Relaxed structures from a DFT study of the reaction O-SiH2(NEt2)* + NH2 → O-SiH2(NEtCHMe)* + NH3 (hydrogen abstraction by a radical; following O-H* + SiH2(NEt2)2 → O-SiH2(NEt2)* + HNEt2; the grafted Si is bonded to one O of the surface) on α-cristobalite SiO2(101) with 4.9 single silanols per nm²

They can include metastable forms, forms that only their symmetry keeps from distorting, and reference structures, such as a clean host or a free molecule. Many lattices were held, and may come from another functional. Learned potentials proposed many of the starting structures, and made any amorphous part.

A slab (4 C, 29 H, 2 N, 64 O and 33 Si atoms, net moment 1 μB), relaxed in r2SCAN+rVV10 with the first 40 atoms held:
132
Lattice="12.8567 0 0 -2.0524 12.6918 0 0 0 25" pbc="T T F"
H 7.08 2.814 6
H 3.353 5.987 6
H -0.375 9.16 6
H 8.755 12.333 6
H 1.73 0.184 6.474
H 10.859 3.357 6.474
H 7.132 6.53 6.474
H 3.405 9.703 6.474
O 5.86 1.102 7.332
O 2.133 4.275 7.332
O 11.262 7.448 7.332
O 7.535 10.621 7.332
Si 6.589 2.542 7.355
Si 2.862 5.715 7.355
Si -0.866 8.888 7.355
Si 8.264 12.061 7.355
Si 2.254 0.294 7.843
O 9.266 0.518 7.774
Si 11.383 3.467 7.843
O 5.539 3.691 7.774
Si 7.656 6.64 7.843
O 1.812 6.864 7.774
Si 3.929 9.813 7.843
O 10.942 10.037 7.774
O 0 2.816 7.898
O 9.129 5.989 7.898
O 5.402 9.162 7.898
O 1.675 12.335 7.898
Si 5.232 0.017 8.345
O 2.383 1.84 8.29
Si 1.505 3.19 8.345
O 11.512 5.013 8.29
Si 10.634 6.363 8.345
O 7.785 8.186 8.29
Si 6.907 9.536 8.345
O 4.058 11.358 8.29
O 7.806 2.577 8.414
O 4.078 5.75 8.414
O 0.351 8.923 8.414
O 9.48 12.096 8.414
Si 9.107 1.721 8.85
O 10.409 2.677 8.865
Si 5.377 4.889 8.854
O 6.679 5.847 8.867
Si 1.652 8.069 8.861
O 2.958 9.019 8.864
Si 10.776 11.238 8.85
O -0.774 12.189 8.867
O 5.282 0.657 9.821
O 1.535 3.831 9.825
O 10.666 7.007 9.822
O 6.9 10.164 9.833
O 8.928 1.152 10.35
O 5.177 4.281 10.338
O 10.527 10.671 10.341
O 1.468 7.545 10.382
Si 4.588 0.386 11.247
O 0.076 2.156 11.227
O 9.16 5.358 11.204
O 1.765 11.654 11.186
Si 0.865 3.573 11.264
Si 9.972 6.76 11.251
O 5.468 8.525 11.314
Si 6.255 9.941 11.294
O 3.549 1.587 11.548
O -0.15 4.784 11.597
O 8.966 7.977 11.579
O 5.253 11.161 11.639
Si 9.4 1.391 11.88
Si 5.638 4.49 11.878
Si 1.91 7.742 11.933
Si 11.045 10.861 11.863
O -0.337 10.237 12.006
O 7.123 3.905 12.131
O 10.862 0.768 12.153
O 9.527 2.96 12.242
O 5.731 6.059 12.228
O 3.377 7.126 12.196
O -1.683 12.423 12.262
O 5.729 0.423 12.395
Si 12.416 1.123 12.374
O 2.021 3.572 12.398
Si 8.662 4.319 12.353
O 11.12 6.749 12.391
Si 4.94 7.452 12.418
O 2.007 9.295 12.384
O 7.441 9.971 12.393
Si 1.175 10.688 12.36
Si 3.334 2.678 12.727
Si -0.403 5.902 12.743
Si 8.745 9.086 12.742
O 8.328 0.641 12.826
O 4.603 3.68 12.828
O 0.847 6.922 12.844
O 10.026 10.069 12.842
Si 5.03 12.305 12.762
O 1.259 11.528 13.739
O -0.191 1.816 13.831
O 8.886 5.023 13.81
O 5.188 8.026 13.918
H 3.184 0.925 14.086
O 3.014 1.883 14.114
H 9.793 4.981 14.149
O 8.397 8.339 14.149
H 0.723 1.776 14.152
O -0.743 5.165 14.158
H 8.698 7.426 14.249
H 6.107 8.204 14.167
O 4.847 11.61 14.205
H -0.406 4.269 14.278
H 1.87 11.268 14.516
H 0.907 9.106 15.032
H 3.485 9.25 14.967
H 1.776 7.687 15.616
Si 4.26 11.824 15.71
C 1.574 8.741 15.819
C 2.89 9.499 15.85
N 2.743 10.974 15.874
H 6.024 0.561 15.974
H 5.28 11.285 16.639
H 3.469 9.158 16.73
H 0.838 11.069 16.74
H 1.045 8.797 16.773
H 1.739 12.572 16.761
C 1.832 11.492 16.919
H 4.413 7.232 17.77
H 5.296 8.517 18.152
N 4.361 8.114 18.296
C 2.279 11.208 18.346
H 2.402 10.138 18.529
H 3.237 11.691 18.564
H 1.543 11.594 19.055

A slab (4 C, 29 H, 2 N, 64 O and 33 Si atoms, net moment 1 μB), relaxed in r2SCAN+rVV10 with the first 40 atoms held:
132
Lattice="12.8567 0 0 -2.0524 12.6918 0 0 0 25" pbc="T T F"
H 7.08 2.814 6
H 3.353 5.987 6
H -0.375 9.16 6
H 8.755 12.333 6
H 1.73 0.184 6.474
H 10.859 3.357 6.474
H 7.132 6.53 6.474
H 3.405 9.703 6.474
O 5.86 1.102 7.332
O 2.133 4.275 7.332
O 11.262 7.448 7.332
O 7.535 10.621 7.332
Si 6.589 2.542 7.355
Si 2.862 5.715 7.355
Si -0.866 8.888 7.355
Si 8.264 12.061 7.355
Si 2.254 0.294 7.843
O 9.266 0.518 7.774
Si 11.383 3.467 7.843
O 5.539 3.691 7.774
Si 7.656 6.64 7.843
O 1.812 6.864 7.774
Si 3.929 9.813 7.843
O 10.942 10.037 7.774
O 0 2.816 7.898
O 9.129 5.989 7.898
O 5.402 9.162 7.898
O 1.675 12.335 7.898
Si 5.232 0.017 8.345
O 2.383 1.84 8.29
Si 1.505 3.19 8.345
O 11.512 5.013 8.29
Si 10.634 6.363 8.345
O 7.785 8.186 8.29
Si 6.907 9.536 8.345
O 4.058 11.358 8.29
O 7.806 2.577 8.414
O 4.078 5.75 8.414
O 0.351 8.923 8.414
O 9.48 12.096 8.414
Si 9.107 1.722 8.85
O 10.409 2.677 8.866
Si 5.377 4.888 8.853
O 6.678 5.847 8.868
Si 1.653 8.068 8.861
O 2.957 9.021 8.866
Si 10.775 11.238 8.851
O -0.773 12.188 8.869
O 5.282 0.651 9.826
O 1.532 3.827 9.827
O 10.665 7.004 9.824
O 6.905 10.162 9.834
O 5.178 4.277 10.337
O 10.52 10.675 10.343
O 8.926 1.157 10.352
O 1.478 7.536 10.381
O 0.07 2.155 11.233
O 9.162 5.356 11.212
O 1.746 11.659 11.183
Si 4.585 0.383 11.252
Si 0.861 3.571 11.267
Si 9.973 6.759 11.255
O 5.455 8.532 11.308
Si 6.251 9.942 11.29
O 3.555 1.591 11.559
O -0.152 4.785 11.601
O 8.965 7.975 11.584
O 5.254 11.169 11.622
Si 9.394 1.392 11.885
Si 5.639 4.493 11.876
Si 1.914 7.741 11.933
Si 11.031 10.862 11.867
O -0.353 10.23 12.008
O 7.12 3.906 12.136
O 10.853 0.764 12.158
O 5.736 6.065 12.21
O 3.38 7.135 12.221
O 9.523 2.959 12.255
Si 1.16 10.68 12.344
O -1.691 12.422 12.272
O 5.714 0.397 12.413
Si 12.407 1.123 12.379
O 2.017 3.572 12.401
Si 8.66 4.32 12.36
O 11.121 6.749 12.397
Si 4.947 7.456 12.418
O 2.003 9.299 12.365
O 7.43 9.965 12.399
Si 3.335 2.687 12.733
Si -0.401 5.903 12.748
Si 8.736 9.081 12.747
O 8.316 0.645 12.827
O 4.599 3.696 12.83
O 0.848 6.926 12.843
O 10.015 10.069 12.849
Si 5.031 12.295 12.762
O 1.237 11.514 13.735
O -0.207 1.82 13.836
O 8.88 5.028 13.816
O 5.227 8.023 13.912
H 3.188 0.94 14.094
O 3.02 1.896 14.124
H 0.706 1.787 14.159
H 9.783 4.98 14.162
O -0.725 5.169 14.167
H 8.696 7.419 14.246
H 6.152 8.165 14.163
O 8.388 8.33 14.152
O 4.878 11.572 14.19
H -0.414 4.26 14.269
H 1.886 11.251 14.443
H 3.598 9.081 14.96
H 0.744 8.97 15.144
H 1.778 7.588 15.494
C 2.807 9.431 15.615
Si 4.377 11.608 15.737
C 1.575 8.622 15.781
N 2.818 10.825 15.859
H 6.22 0.303 16.206
H 5.398 10.889 16.528
H 0.882 10.941 16.648
H 1.814 12.427 16.739
H 1.199 8.618 16.811
C 1.875 11.342 16.874
H 4.072 8.302 17.196
H 4.351 6.868 17.912
N 4.398 7.871 18.061
H 5.384 8.099 18.136
C 2.285 11.003 18.297
H 2.43 9.927 18.425
H 3.227 11.495 18.558
H 1.524 11.34 19.005

A slab (4 C, 26 H, 1 N, 64 O and 33 Si atoms, net moment 1 μB), relaxed in r2SCAN+rVV10 with the first 40 atoms held:
128
Lattice="12.8567 0 0 -2.0524 12.6918 0 0 0 25" pbc="T T F"
H 7.08 2.814 6
H 3.353 5.987 6
H -0.375 9.16 6
H 8.755 12.333 6
H 1.73 0.184 6.474
H 10.859 3.357 6.474
H 7.132 6.53 6.474
H 3.405 9.703 6.474
O 5.86 1.102 7.332
O 2.133 4.275 7.332
O 11.262 7.448 7.332
O 7.535 10.621 7.332
Si 6.589 2.542 7.355
Si 2.862 5.715 7.355
Si -0.866 8.888 7.355
Si 8.264 12.061 7.355
Si 2.254 0.294 7.843
O 9.266 0.518 7.774
Si 11.383 3.467 7.843
O 5.539 3.691 7.774
Si 7.656 6.64 7.843
O 1.812 6.864 7.774
Si 3.929 9.813 7.843
O 10.942 10.037 7.774
O 0 2.816 7.898
O 9.129 5.989 7.898
O 5.402 9.162 7.898
O 1.675 12.335 7.898
Si 5.232 0.017 8.345
O 2.383 1.84 8.29
Si 1.505 3.19 8.345
O 11.512 5.013 8.29
Si 10.634 6.363 8.345
O 7.785 8.186 8.29
Si 6.907 9.536 8.345
O 4.058 11.358 8.29
O 7.806 2.577 8.414
O 4.078 5.75 8.414
O 0.351 8.923 8.414
O 9.48 12.096 8.414
Si 9.107 1.72 8.847
Si 5.377 4.891 8.848
Si 10.775 11.24 8.849
O 10.409 2.676 8.865
O 6.68 5.846 8.867
Si 1.652 8.066 8.857
O 2.953 9.022 8.867
O -0.771 12.188 8.868
O 5.282 0.64 9.834
O 1.557 3.821 9.83
O 10.652 7.003 9.828
O 6.908 10.172 9.828
O 8.924 1.129 10.336
O 5.175 4.277 10.328
O 10.526 10.686 10.344
O 1.47 7.504 10.363
O 0.134 2.109 11.212
Si 4.646 0.377 11.286
Si 0.903 3.534 11.271
O 9.234 5.348 11.277
Si 10.022 6.761 11.294
O 5.507 8.519 11.311
Si 6.301 9.93 11.302
O 1.815 11.649 11.268
O 3.605 1.57 11.62
O -0.121 4.725 11.63
O 9.02 7.967 11.666
O 5.288 11.138 11.672
Si 9.451 1.356 11.849
Si 5.718 4.489 11.838
Si 1.968 7.669 11.898
O -0.296 10.184 11.923
Si 11.091 10.841 11.851
O 7.179 3.836 12.031
O 10.912 0.699 12.06
O 3.446 7.059 12.109
O 9.601 2.921 12.205
O 5.842 6.054 12.185
Si 12.45 1.075 12.343
O 2.058 9.225 12.346
Si 1.206 10.595 12.343
O -1.599 12.399 12.284
O 5.795 0.412 12.425
O 2.056 3.515 12.412
Si 8.704 4.26 12.358
O 11.215 6.745 12.387
Si 5.001 7.417 12.393
O 7.5 9.969 12.377
Si 3.419 2.716 12.747
O 8.401 0.622 12.829
O 4.68 3.719 12.826
Si -0.34 5.865 12.764
O 0.942 6.851 12.846
Si 8.802 9.108 12.805
Si 5.1 12.291 12.789
O 10.098 10.076 12.862
O -0.248 1.789 13.806
O 1.304 11.218 13.841
O 8.774 4.848 13.865
O 5.324 7.919 13.895
H 1.103 12.152 13.973
H 0.609 1.69 14.238
O 3.181 1.978 14.191
H -0.478 4.205 14.247
H 9.627 5.148 14.202
O -0.644 5.154 14.195
O 4.951 11.624 14.244
O 8.585 8.477 14.278
H 7.698 8.131 14.443
H 4.649 8.44 14.41
H 3.887 2.043 14.84
H 2.818 9.673 14.827
H 2.354 7.353 15.388
C 3.409 9.184 15.597
Si 4.408 11.675 15.778
H 3.139 12.443 15.773
C 2.873 7.915 16.168
H 5.94 7.937 16.45
N 4.167 10.068 16.364
H 6.854 9.45 16.495
H 3.653 7.267 16.579
H 5.404 12.299 16.674
H 2.146 8.101 16.975
C 6.191 8.799 17.073
C 4.937 9.551 17.499
H 6.74 8.442 17.948
H 4.288 8.909 18.103
H 5.211 10.4 18.132

A slab (4 C, 26 H, 1 N, 64 O and 33 Si atoms, net moment 1 μB), relaxed in r2SCAN+rVV10 with the first 40 atoms held:
128
Lattice="12.8567 0 0 -2.0524 12.6918 0 0 0 25" pbc="T T F"
H 7.08 2.814 6
H 3.353 5.987 6
H -0.375 9.16 6
H 8.755 12.333 6
H 1.73 0.184 6.474
H 10.859 3.357 6.474
H 7.132 6.53 6.474
H 3.405 9.703 6.474
O 5.86 1.102 7.332
O 2.133 4.275 7.332
O 11.262 7.448 7.332
O 7.535 10.621 7.332
Si 6.589 2.542 7.355
Si 2.862 5.715 7.355
Si -0.866 8.888 7.355
Si 8.264 12.061 7.355
Si 2.254 0.294 7.843
O 9.266 0.518 7.774
Si 11.383 3.467 7.843
O 5.539 3.691 7.774
Si 7.656 6.64 7.843
O 1.812 6.864 7.774
Si 3.929 9.813 7.843
O 10.942 10.037 7.774
O 0 2.816 7.898
O 9.129 5.989 7.898
O 5.402 9.162 7.898
O 1.675 12.335 7.898
Si 5.232 0.017 8.345
O 2.383 1.84 8.29
Si 1.505 3.19 8.345
O 11.512 5.013 8.29
Si 10.634 6.363 8.345
O 7.785 8.186 8.29
Si 6.907 9.536 8.345
O 4.058 11.358 8.29
O 7.806 2.577 8.414
O 4.078 5.75 8.414
O 0.351 8.923 8.414
O 9.48 12.096 8.414
Si 9.108 1.721 8.85
O 10.409 2.678 8.865
Si 5.377 4.891 8.854
O 6.68 5.848 8.866
Si 1.65 8.065 8.855
O 2.954 9.02 8.867
Si 10.78 11.238 8.853
O -0.773 12.193 8.867
O 5.254 0.656 9.824
O 1.53 3.836 9.822
O 10.66 7.014 9.819
O 6.899 10.164 9.834
O 5.183 4.301 10.346
O 8.936 1.149 10.35
O 1.45 7.496 10.355
O 10.574 10.671 10.353
O 0.07 2.171 11.23
O 9.153 5.38 11.211
O 1.735 11.681 11.234
Si 4.572 0.408 11.26
Si 0.852 3.591 11.259
Si 9.967 6.782 11.252
O 5.447 8.542 11.313
Si 6.24 9.953 11.292
O 3.548 1.616 11.582
O -0.172 4.795 11.586
O 8.966 8.004 11.579
O 5.242 11.182 11.619
Si 9.402 1.398 11.882
Si 5.649 4.522 11.883
Si 1.917 7.693 11.896
Si 11.051 10.88 11.888
O 7.124 3.917 12.139
O 3.382 7.071 12.139
O -0.334 10.262 12.116
O 10.863 0.782 12.174
O 9.525 2.972 12.226
O 5.763 6.089 12.238
O 2.036 9.259 12.283
O -1.678 12.445 12.266
O 5.722 0.435 12.396
Si 12.418 1.142 12.384
O 2.008 3.609 12.392
Si 8.664 4.333 12.354
O 11.118 6.773 12.389
Si 4.924 7.461 12.413
O 7.42 9.984 12.4
Si 1.209 10.641 12.368
Si 3.327 2.735 12.735
Si -0.415 5.91 12.739
Si 8.732 9.106 12.748
O 8.328 0.647 12.825
O 4.6 3.728 12.83
O 0.852 6.911 12.835
O 10.004 10.103 12.845
Si 5.025 12.316 12.758
O -0.178 1.835 13.838
O 8.895 5.024 13.816
O 1.416 11.345 13.828
O 5.096 8.055 13.911
H 0.74 1.806 14.149
O 2.981 1.995 14.148
O -0.772 5.172 14.149
H 9.803 4.981 14.152
H 5.997 8.211 14.221
O 8.397 8.362 14.155
O 4.784 11.628 14.195
H 3.317 1.096 14.264
H -0.414 4.287 14.29
H 8.71 7.456 14.268
H 2.264 11.168 14.256
H 6.136 1.81 14.742
H 9.782 2.575 14.904
H 7.45 2.945 15.066
C 6.638 2.381 15.529
H 6.633 10.672 15.658
Si 5.488 11.603 15.693
H 8.056 12.673 15.756
C 9.939 2.187 15.927
H 5.914 3.096 15.932
C 9.465 0.79 16.089
H 11.013 2.232 16.118
N 8.108 0.45 16.19
C 7.144 1.461 16.635
H 9.447 2.89 16.607
H 4.401 11.174 16.599
H 6.295 0.932 17.084
H 7.6 2.046 17.442

A slab (4 C, 26 H, 1 N, 64 O and 33 Si atoms, net moment 1 μB), relaxed in r2SCAN+rVV10 with the first 40 atoms held:
128
Lattice="12.8567 0 0 -2.0524 12.6918 0 0 0 25" pbc="T T F"
H 7.08 2.814 6
H 3.353 5.987 6
H -0.375 9.16 6
H 8.755 12.333 6
H 1.73 0.184 6.474
H 10.859 3.357 6.474
H 7.132 6.53 6.474
H 3.405 9.703 6.474
O 5.86 1.102 7.332
O 2.133 4.275 7.332
O 11.262 7.448 7.332
O 7.535 10.621 7.332
Si 6.589 2.542 7.355
Si 2.862 5.715 7.355
Si -0.866 8.888 7.355
Si 8.264 12.061 7.355
Si 2.254 0.294 7.843
O 9.266 0.518 7.774
Si 11.383 3.467 7.843
O 5.539 3.691 7.774
Si 7.656 6.64 7.843
O 1.812 6.864 7.774
Si 3.929 9.813 7.843
O 10.942 10.037 7.774
O 0 2.816 7.898
O 9.129 5.989 7.898
O 5.402 9.162 7.898
O 1.675 12.335 7.898
Si 5.232 0.017 8.345
O 2.383 1.84 8.29
Si 1.505 3.19 8.345
O 11.512 5.013 8.29
Si 10.634 6.363 8.345
O 7.785 8.186 8.29
Si 6.907 9.536 8.345
O 4.058 11.358 8.29
O 7.806 2.577 8.414
O 4.078 5.75 8.414
O 0.351 8.923 8.414
O 9.48 12.096 8.414
Si 9.11 1.723 8.844
O 10.409 2.68 8.864
Si 5.378 4.891 8.856
O 6.68 5.848 8.865
Si 1.65 8.065 8.854
O 2.954 9.02 8.867
Si 10.78 11.238 8.853
O -0.774 12.193 8.866
O 5.252 0.65 9.828
O 1.531 3.84 9.819
O 10.655 7.007 9.823
O 6.894 10.165 9.835
O 8.943 1.142 10.338
O 5.199 4.3 10.351
O 1.447 7.491 10.352
O 10.578 10.668 10.352
O 0.084 2.168 11.23
O 9.16 5.373 11.236
O 1.736 11.675 11.241
Si 4.577 0.399 11.268
Si 0.857 3.592 11.258
Si 9.97 6.776 11.259
O 5.467 8.52 11.309
Si 6.244 9.94 11.296
O 3.556 1.609 11.596
O -0.172 4.791 11.589
O 8.972 8 11.588
O 5.229 11.149 11.645
Si 9.417 1.387 11.865
Si 5.664 4.514 11.891
Si 1.925 7.685 11.889
Si 11.062 10.874 11.885
O 3.39 7.058 12.118
O -0.328 10.247 12.114
O 10.878 0.766 12.152
O 9.543 2.957 12.221
O 7.137 3.908 12.16
O 5.773 6.08 12.255
O 2.047 9.249 12.277
O -1.658 12.44 12.26
O 5.728 0.417 12.404
Si 12.43 1.133 12.376
O 2.017 3.617 12.385
Si 8.681 4.314 12.374
O 11.127 6.776 12.391
Si 4.928 7.45 12.411
O 7.427 9.981 12.4
Si 1.215 10.628 12.372
Si 3.33 2.737 12.739
Si -0.408 5.911 12.739
O 8.341 0.631 12.792
O 4.61 3.72 12.834
O 0.865 6.904 12.833
Si 8.741 9.107 12.752
O 10.011 10.106 12.845
Si 5.036 12.305 12.766
O -0.182 1.819 13.838
O 8.931 4.985 13.841
O 1.419 11.321 13.837
O 5.072 8.056 13.906
H 0.737 1.8 14.149
H 9.854 4.974 14.143
O 2.952 2.018 14.154
O -0.77 5.179 14.151
H 5.964 8.235 14.229
O 8.411 8.375 14.166
O 4.842 11.662 14.232
H 3.347 1.155 14.33
H -0.379 4.312 14.315
H 8.736 7.476 14.295
H 2.264 11.146 14.268
H 5.779 1.481 14.912
H 10.044 1.557 14.883
H 8.158 12.573 15.384
H 8.284 2.857 15.605
C 9.821 0.855 15.696
H 5.864 3.064 15.672
Si 5.529 11.922 15.72
N 8.36 0.758 15.835
C 6.204 2.032 15.77
C 7.684 1.976 15.805
H 6.566 10.896 15.954
H 5.739 1.613 16.672
H 4.4 11.802 16.664
H 11.583 1.402 16.812
C 10.506 1.308 16.975
H 10.12 2.278 17.299
H 10.337 0.59 17.781

A slab (4 C, 26 H, 1 N, 64 O and 33 Si atoms, net moment 1 μB), relaxed in r2SCAN+rVV10 with the first 40 atoms held:
128
Lattice="12.8567 0 0 -2.0524 12.6918 0 0 0 25" pbc="T T F"
H 7.08 2.814 6
H 3.353 5.987 6
H -0.375 9.16 6
H 8.755 12.333 6
H 1.73 0.184 6.474
H 10.859 3.357 6.474
H 7.132 6.53 6.474
H 3.405 9.703 6.474
O 5.86 1.102 7.332
O 2.133 4.275 7.332
O 11.262 7.448 7.332
O 7.535 10.621 7.332
Si 6.589 2.542 7.355
Si 2.862 5.715 7.355
Si -0.866 8.888 7.355
Si 8.264 12.061 7.355
Si 2.254 0.294 7.843
O 9.266 0.518 7.774
Si 11.383 3.467 7.843
O 5.539 3.691 7.774
Si 7.656 6.64 7.843
O 1.812 6.864 7.774
Si 3.929 9.813 7.843
O 10.942 10.037 7.774
O 0 2.816 7.898
O 9.129 5.989 7.898
O 5.402 9.162 7.898
O 1.675 12.335 7.898
Si 5.232 0.017 8.345
O 2.383 1.84 8.29
Si 1.505 3.19 8.345
O 11.512 5.013 8.29
Si 10.634 6.363 8.345
O 7.785 8.186 8.29
Si 6.907 9.536 8.345
O 4.058 11.358 8.29
O 7.806 2.577 8.414
O 4.078 5.75 8.414
O 0.351 8.923 8.414
O 9.48 12.096 8.414
Si 9.107 1.721 8.851
O 10.409 2.677 8.865
Si 5.377 4.889 8.853
O 6.679 5.847 8.867
Si 1.653 8.068 8.86
O 2.957 9.02 8.865
Si 10.776 11.238 8.851
O -0.773 12.189 8.868
O 5.279 0.651 9.826
O 1.532 3.828 9.826
O 10.665 7.006 9.822
O 6.904 10.168 9.831
O 5.179 4.279 10.337
O 10.526 10.672 10.342
O 8.926 1.154 10.352
O 1.471 7.535 10.378
O 0.076 2.152 11.231
O 9.167 5.353 11.209
O 1.75 11.66 11.194
Si 4.587 0.385 11.254
Si 0.862 3.57 11.266
Si 9.974 6.758 11.253
O 5.462 8.529 11.296
Si 6.253 9.943 11.288
O 3.556 1.592 11.559
O -0.155 4.78 11.601
O 8.964 7.972 11.583
O 5.252 11.164 11.63
Si 9.396 1.387 11.885
Si 5.643 4.495 11.875
Si 1.917 7.734 11.928
Si 11.037 10.859 11.866
O -0.345 10.231 12.014
O 7.124 3.906 12.133
O 10.859 0.764 12.154
O 5.743 6.066 12.212
O 3.385 7.125 12.195
O 9.525 2.956 12.252
O -1.686 12.42 12.268
O 5.722 0.406 12.409
Si 12.412 1.12 12.377
O 2.019 3.575 12.399
Si 8.664 4.318 12.358
O 11.125 6.752 12.392
Si 4.948 7.457 12.407
O 2.008 9.291 12.365
O 7.434 9.966 12.392
Si 1.169 10.674 12.352
Si 3.337 2.691 12.732
Si -0.401 5.902 12.744
Si 8.738 9.081 12.745
O 8.323 0.637 12.83
O 4.602 3.697 12.827
O 0.854 6.916 12.841
O 10.018 10.068 12.844
Si 5.031 12.294 12.768
O 1.256 11.497 13.749
O -0.199 1.816 13.834
O 8.887 5.025 13.814
O 5.21 8.036 13.899
H 3.207 0.952 14.111
O 3.018 1.905 14.125
H 0.715 1.784 14.154
H 9.793 4.981 14.155
O -0.738 5.173 14.164
H 6.131 8.176 14.164
O 8.39 8.335 14.151
O 4.861 11.58 14.199
H -0.406 4.274 14.284
H 8.691 7.423 14.253
H 1.895 11.22 14.46
H 0.763 8.994 15.134
H 3.638 9.016 15.133
H 1.742 7.59 15.554
C 2.809 9.407 15.712
Si 4.367 11.613 15.75
C 1.55 8.631 15.818
N 2.82 10.811 15.904
H 6.189 0.309 16.206
H 5.409 10.924 16.538
H 0.865 10.975 16.639
H 1.113 8.641 16.824
H 1.828 12.438 16.759
C 1.861 11.352 16.89
C 2.219 11.003 18.326
H 2.315 9.922 18.45
H 3.171 11.459 18.614
H 1.45 11.364 19.014
